Relaxed surfaces of V3In2Cl8 (P63/mmc)

Miller indices refer to the conventional cell with roughly a = 7.2 Å, c = 14.9 Å. A slab's termination, or an adsorbate's site, needn't be the most stable one. Unless it was free, the lattice is the bulk crystal's, which may come from another functional.

A (0001) slab (32 Cl, 8 In and 12 V atoms), relaxed in r2SCAN+rVV10:
52
Lattice="7.1452 0 0 0 12.4963 0 0 0 29.4782" pbc="T T F"
In 3.598 10.681 7.622
In 3.513 6.083 7.792
Cl 5.425 5.164 9.541
Cl 3.589 8.451 9.549
Cl 3.599 2.046 9.598
Cl 0.018 2.123 9.589
Cl 1.692 5.129 9.599
Cl 0.026 8.34 9.592
Cl 1.812 11.448 9.59
Cl 5.31 11.419 9.648
V 5.429 3.119 10.949
V 3.539 0.006 11.028
V 1.772 3.05 10.972
V 7.113 6.248 10.979
V 1.796 9.425 11.01
V 5.403 9.36 11.029
Cl 3.59 4.096 12.345
Cl 1.746 7.331 12.308
Cl 1.8 1.045 12.431
Cl 5.323 1.074 12.361
Cl 0.028 4.186 12.396
Cl 5.378 7.301 12.376
Cl 0.016 10.376 12.398
Cl 3.599 10.412 12.425
In 3.511 6.219 14.542
In 3.604 2.079 14.583
In 0.032 8.327 14.895
In 7.084 12.467 14.936
Cl 5.372 7.293 17.047
Cl 1.805 1.053 17.102
Cl 3.589 4.128 17.08
Cl 0.027 4.164 17.053
Cl 1.751 7.322 17.117
Cl 0.018 10.344 17.133
Cl 3.6 10.434 17.082
Cl 5.318 1.083 17.17
V 1.83 3.112 18.45
V 3.541 0 18.5
V 5.368 3.177 18.468
V 7.112 6.254 18.45
V 5.345 9.298 18.506
V 1.857 9.367 18.529
Cl 1.737 5.171 19.83
Cl 3.598 2.092 19.887
Cl 0.016 2.203 19.929
Cl 5.384 5.2 19.889
Cl 0.026 8.294 19.88
Cl 3.591 8.371 19.889
Cl 1.853 11.412 19.937
Cl 5.264 11.377 19.879
In 7.086 12.331 21.686
In 0.025 4.433 21.856

A (0001) slab (32 Cl, 8 In and 12 V atoms), relaxed in r2SCAN+rVV10 with the first 18 atoms held:
52
Lattice="7.1452 0 0 0 12.4963 0 0 0 27.1644" pbc="T T F"
V 3.539 0 11.01
V 1.811 3.091 11.02
V 5.384 3.157 10.999
V 7.111 6.248 11.01
V 5.384 9.339 11.02
V 1.811 9.405 10.999
Cl 5.314 1.085 12.347
Cl 1.742 7.333 12.347
Cl 1.802 1.052 12.414
Cl 3.588 4.111 12.407
Cl 0.024 4.174 12.425
Cl 5.375 7.3 12.414
Cl 0.015 10.359 12.407
Cl 3.596 10.422 12.425
In 3.599 2.064 14.739
In 3.51 6.244 14.739
In 0.026 8.312 14.739
In 7.083 12.492 14.739
In 5.625 2.012 7.264
In 2.053 8.261 7.264
In 0.096 5.09 7.352
In 3.668 11.338 7.352
Cl 0.003 2.073 9.626
Cl 3.592 2.082 9.587
Cl 1.724 5.126 9.628
Cl 5.407 5.194 9.551
Cl 0.02 8.33 9.587
Cl 3.576 8.321 9.626
Cl 1.835 11.442 9.551
Cl 5.297 11.374 9.628
Cl 0.004 4.179 16.899
Cl 3.576 10.427 16.899
Cl 1.823 1.076 16.958
Cl 5.296 1.09 17.016
Cl 3.573 4.091 16.96
Cl 1.723 7.338 17.016
Cl 5.395 7.324 16.958
Cl 0 10.339 16.96
V 1.752 3.131 18.395
V 5.409 3.172 18.4
V 7.116 6.211 18.401
V 1.836 9.42 18.4
V 5.324 9.379 18.395
V 3.543 12.459 18.401
Cl 1.688 5.148 19.637
Cl 5.261 11.396 19.637
Cl 3.58 2.08 19.71
Cl 7.144 2.157 19.687
Cl 5.384 5.187 19.678
Cl 0.007 8.329 19.71
Cl 3.571 8.405 19.687
Cl 1.811 11.435 19.678
